Relaxed surfaces of ScB2Ni (Cmcm)

Miller indices refer to the conventional cell with roughly a = 3.5 Å, b = 13.7 Å, c = 3.2 Å. A slab's termination, or an adsorbate's site, needn't be the most stable one. Unless it was free, the lattice is the bulk crystal's, which may come from another functional.

A (131) slab (20 B, 10 Ni and 10 Sc atoms), relaxed in r2SCAN:
40
Lattice="4.7802 0 0 0.8674 7.9417 0 0 0 24.3636" pbc="T T F"
B 4.307 4.057 7.63
Sc 1.869 4.873 7.796
B 5.307 7.02 7.826
Ni 0.743 2.491 7.985
Ni 3.209 2.491 7.999
Sc 2.967 7.841 7.985
B 4.261 5.695 8.248
B 4.483 0.697 8.323
B 2.069 3.025 9.533
B 3.143 5.953 9.732
Ni 0.999 1.324 10.045
Ni 3.393 1.269 10.035
Sc 4.472 3.812 10.027
Sc 0.781 6.752 10.166
B 2.076 4.607 10.384
B 3.15 7.563 10.543
B 4.684 1.913 11.684
B 0.986 4.875 11.859
Sc 2.285 2.715 12.094
Ni 1.198 0.201 12.174
Ni 3.588 0.251 12.19
Sc 3.369 5.678 12.269
B 4.668 3.519 12.505
B 0.97 6.481 12.68
B 2.504 0.83 13.821
B 3.578 3.787 13.98
Sc 4.873 1.642 14.198
Sc 1.182 4.582 14.337
Ni 2.261 7.125 14.329
Ni 4.655 7.069 14.318
B 2.511 2.441 14.632
B 3.585 5.368 14.831
B 1.171 7.696 16.041
B 1.394 2.699 16.115
Sc 2.687 0.552 16.378
Ni 2.445 5.902 16.365
Ni 4.911 5.902 16.378
B 0.347 1.373 16.537
Sc 3.785 3.521 16.568
B 1.347 4.336 16.733

A (150) slab (20 B, 10 Ni and 10 Sc atoms), relaxed in r2SCAN:
40
Lattice="3.222 0 0 0 11.3252 0 0 0 24.7909" pbc="T T F"
Ni 2.416 9.064 7.547
B 0.805 4.39 7.839
B 2.416 11.145 7.778
Sc 0.805 1.915 7.942
Sc 2.416 6.316 7.966
B 2.416 3.818 8.244
B 0.805 8.285 8.412
Ni 0.805 10.49 8.531
Ni 2.416 0.514 9.693
B 2.416 2.668 9.722
B 0.805 7.157 9.792
Sc 0.805 4.672 10.2
Sc 2.416 9.075 10.241
B 2.416 6.586 10.506
B 0.805 11.044 10.647
Ni 0.805 1.922 10.715
Ni 2.416 3.252 11.867
B 2.416 5.487 11.938
B 0.805 9.92 12.039
Sc 0.805 7.41 12.318
Sc 2.416 0.533 12.472
B 2.416 9.349 12.752
B 0.805 2.456 12.853
Ni 0.805 4.692 12.924
Ni 2.416 6.021 14.076
B 2.416 8.224 14.144
B 0.805 1.358 14.285
Sc 0.805 10.193 14.549
Sc 2.416 3.271 14.591
B 2.416 0.787 14.999
B 0.805 5.275 15.069
Ni 0.805 7.429 15.098
Ni 2.416 8.779 16.26
B 2.416 10.983 16.379
B 0.805 4.125 16.547
Sc 0.805 1.628 16.825
Sc 2.416 6.028 16.849
B 2.416 3.553 16.952
B 0.805 8.123 17.013
Ni 0.805 10.205 17.243

A (151) slab (24 B, 12 Ni and 12 Sc atoms), relaxed in r2SCAN with the first 19 atoms held:
48
Lattice="4.7802 0 0 -1.7412 9.2591 0 0 0 25.419" pbc="T T F"
Sc 0.761 5.322 10.675
B 4.674 0.27 11.097
Ni -0.543 7.739 11.149
Ni 1.847 7.801 11.201
B 3.151 6.011 11.253
Sc 2.284 0.959 11.675
B 0.98 3.106 11.922
B -0.106 1.646 12.251
Sc 3.37 3.793 12.498
B 0.761 8 12.921
Ni 2.066 6.21 12.973
Ni -0.324 6.272 13.024
B 0.98 4.482 13.076
Sc -1.629 8.689 13.499
B 3.588 1.576 13.746
B 2.503 0.117 14.075
Sc 1.198 2.263 14.322
B 3.37 6.47 14.744
Ni -0.106 4.68 14.796
Ni 3.206 1.723 7.631
Ni 0.816 1.781 7.588
B -0.471 3.301 7.592
B 4.483 0.25 7.89
Sc 1.862 4.107 7.959
B 0.518 6.1 8.479
B -0.53 4.724 8.59
Sc 2.948 6.901 8.784
Ni 0.985 0.062 9.338
B 2.062 1.849 9.252
Ni 3.317 0.002 9.352
B 0.538 7.502 9.405
Sc -0.314 2.483 9.885
B 3.132 4.636 10.096
B 2.066 3.184 10.426
B 3.599 2.938 14.948
Ni 2.28 4.744 14.864
Sc 0.96 7.164 15.256
B 1.422 0.046 15.579
B -1.397 7.849 15.894
Sc 3.796 0.733 16.205
B 1.386 1.456 16.64
Ni 0.139 3.112 16.588
Ni 2.47 3.094 16.582
B 1.179 4.912 16.632
Sc 3.57 5.621 17.162
B 2.251 7.723 17.287
B 1.226 6.396 17.504
Sc -0.092 8.474 17.885

A (010) slab (8 B, 4 Ni and 4 Sc atoms), relaxed in r2SCAN with the first 6 atoms held:
16
Lattice="3.222 0 0 0 3.5312 0 0 0 28.1884" pbc="T T F"
Ni 2.416 1.766 12.307
Ni 0.805 0 12.387
B 2.416 0 13.644
Sc 0.805 1.766 14.544
B 2.416 0 15.44
B 0.805 0 16.347
Sc 0.805 0 7.532
B 2.416 1.766 8.358
B 0.805 1.766 9.235
Sc 2.416 0 10.158
B 0.805 1.766 11.055
Sc 2.416 1.766 17.216
B 0.805 0 18.164
Ni 2.416 0 19.447
Ni 0.805 1.766 19.406
B 2.416 1.766 20.343

A (111) slab (20 B, 10 Ni and 10 Sc atoms), relaxed in r2SCAN:
40
Lattice="4.7802 0 0 -1.3043 7.1931 0 0 0 26.2072" pbc="T T F"
B -0.465 4.71 7.618
Sc 1.913 5.529 7.59
B -0.567 6.311 7.937
Ni 0.742 3.313 8.443
Ni 3.19 3.302 8.44
Sc 2.052 0.873 9.147
B 3.165 7.148 9.052
B -0.31 1.752 9.32
B 2.057 4.273 9.771
Sc -0.296 5.171 10.023
B 2.071 6.065 10.096
Ni 3.386 2.761 10.745
Ni 0.989 2.82 10.767
B 0.989 6.764 11.413
Sc 4.671 0.447 11.541
B 2.29 1.335 11.705
B -0.096 3.886 12.158
Sc 2.284 4.772 12.286
B -0.109 5.669 12.452
Ni 1.197 2.372 13.103
Ni 3.59 2.458 13.104
B 3.592 6.354 13.756
Sc 2.503 0.058 13.921
B 0.103 0.944 14.05
B 2.497 3.496 14.503
Sc 0.115 4.384 14.667
B 2.494 5.259 14.794
Ni 3.798 2.011 15.44
Ni 1.401 2.069 15.462
B 1.412 5.959 16.111
Sc -1.002 6.852 16.184
B 2.73 0.557 16.436
B 0.316 3.078 16.887
Sc 2.734 3.958 17.06
B 0.318 4.875 17.155
Ni 1.597 1.528 17.767
Ni 4.045 1.517 17.764
B -0.731 5.713 18.27
B 0.471 0.121 18.59
Sc 1.569 6.495 18.617

A (151) slab (48 B, 24 Ni and 24 Sc atoms), relaxed in r2SCAN:
96
Lattice="4.7802 0 0 1.2978 18.5182 0 0 0 25.9971" pbc="T T F"
Ni 3.221 1.742 7.641
Ni 0.826 1.805 7.596
B 4.322 3.327 7.608
B 4.496 0.26 7.878
Sc 1.874 4.13 7.98
Sc 4.87 13.242 8.124
B 0.529 6.144 8.496
B 3.546 15.292 8.503
B 4.263 4.754 8.602
B 2.511 13.993 8.728
Sc 2.962 6.906 8.846
Sc 1.204 16.125 8.77
Ni 1.005 0.062 9.316
B 2.074 1.858 9.256
Ni 4.634 18.512 9.342
B 0.558 7.583 9.364
Ni 1.588 9.391 9.411
Ni 4.044 9.405 9.418
B 5.122 11.039 9.379
B 3.594 16.749 9.393
Sc 2.711 11.749 9.801
Sc 4.478 2.493 9.898
B 3.144 4.658 10.102
B 1.382 13.889 10.127
B 2.078 3.198 10.438
B 5.092 12.441 10.44
Sc 0.78 5.33 10.714
Sc 3.81 14.569 10.757
B 2.926 9.553 11.045
B 4.683 0.24 11.079
Ni 4.251 7.764 11.142
Ni 2.495 17.013 11.123
Ni 1.857 7.8 11.172
Ni 4.88 17.036 11.184
B 3.149 6.034 11.257
B 1.394 15.294 11.269
Sc 2.292 0.978 11.665
Sc 5.337 10.224 11.7
B 0.991 3.109 11.939
B 4.002 12.361 11.93
B 4.677 1.641 12.243
B 2.935 10.909 12.248
Sc 3.372 3.809 12.513
Sc 1.632 13.062 12.52
B 0.776 8.012 12.89
B 3.801 17.263 12.898
Ni 2.068 6.209 12.982
Ni 4.46 6.274 12.992
Ni 2.712 15.532 13.015
Ni 5.101 15.466 13.005
B 0.979 4.477 13.1
B 4.004 13.728 13.108
Sc 3.148 8.679 13.477
Sc 1.408 17.932 13.484
B 1.845 10.832 13.749
B 3.586 1.582 13.754
B 2.491 0.113 14.059
B 0.778 9.38 14.068
Sc 1.191 2.244 14.332
Sc 4.224 11.516 14.297
B 3.386 6.446 14.728
B 1.632 15.707 14.74
Ni 4.68 4.705 14.813
Ni 2.923 13.94 14.825
B 3.58 2.983 14.918
Ni 2.286 4.727 14.874
Ni 5.309 13.976 14.855
B 1.854 12.188 14.952
Sc 0.971 7.172 15.24
Sc 4 16.411 15.283
B 1.404 0.025 15.559
B 4.468 9.299 15.557
B 3.399 7.852 15.87
B 1.636 17.082 15.895
Sc 3.784 0.729 16.099
Sc 2.069 9.992 16.196
B 1.187 4.992 16.604
B 4.438 10.702 16.618
Ni 5.517 12.336 16.579
Ni 3.192 12.35 16.586
B 4.222 14.157 16.633
B 1.409 1.364 16.741
Ni 2.478 3.161 16.682
Ni 4.927 3.229 16.655
Sc 3.576 5.615 17.227
Sc 1.819 14.835 17.151
B 2.269 7.747 17.269
B 5.297 16.986 17.395
B 1.234 6.448 17.495
B 4.251 15.597 17.501
Sc 4.691 8.499 17.874
Sc 2.907 17.611 18.017
B 3.766 2.962 18.119
Ni 2.657 1.418 18.401
Ni 0.262 1.48 18.356
B 5.239 18.413 18.389
